Relaxed surfaces of K4Tl8La4S11Se (Pm)

Miller indices refer to the conventional cell with roughly a = 8.6 Å, b = 8.5 Å, c = 12.0 Å, beta = 88.8°. A slab's termination, or an adsorbate's site, needn't be the most stable one. Unless it was free, the lattice is the bulk crystal's, which may come from another functional.

A (001) slab (4 K, 4 La, 11 S, 1 Se and 8 Tl atoms), relaxed in r2SCAN+rVV10 with the first 16 atoms held:
28
Lattice="8.4658 0 0 0 8.612 0 0 0 24.9631" pbc="T T F"
S 0 7.266 10.722
S 4.233 7.275 10.719
La 2.136 5.336 10.899
La 6.33 5.336 10.899
K 2.168 0.959 10.952
K 6.298 0.959 10.952
Se 0 3.247 11.079
S 4.233 3.351 11.139
S 2.113 5.239 13.814
S 6.353 5.239 13.814
K 0 7.583 14.027
La 0 3.269 14.094
La 4.233 3.274 14.053
K 4.233 7.571 14.075
S 2.121 1.313 14.276
S 6.345 1.313 14.276
Tl 0 7.046 7.822
Tl 4.233 7.05 7.788
Tl 0 3.08 7.994
Tl 4.233 3.062 8.132
S 2.134 5.025 8.078
S 6.331 5.025 8.078
Tl 2.114 5.586 16.81
Tl 6.352 5.586 16.81
S 0 3.638 16.898
S 4.233 3.651 16.868
Tl 2.129 1.604 17.176
Tl 6.336 1.604 17.176
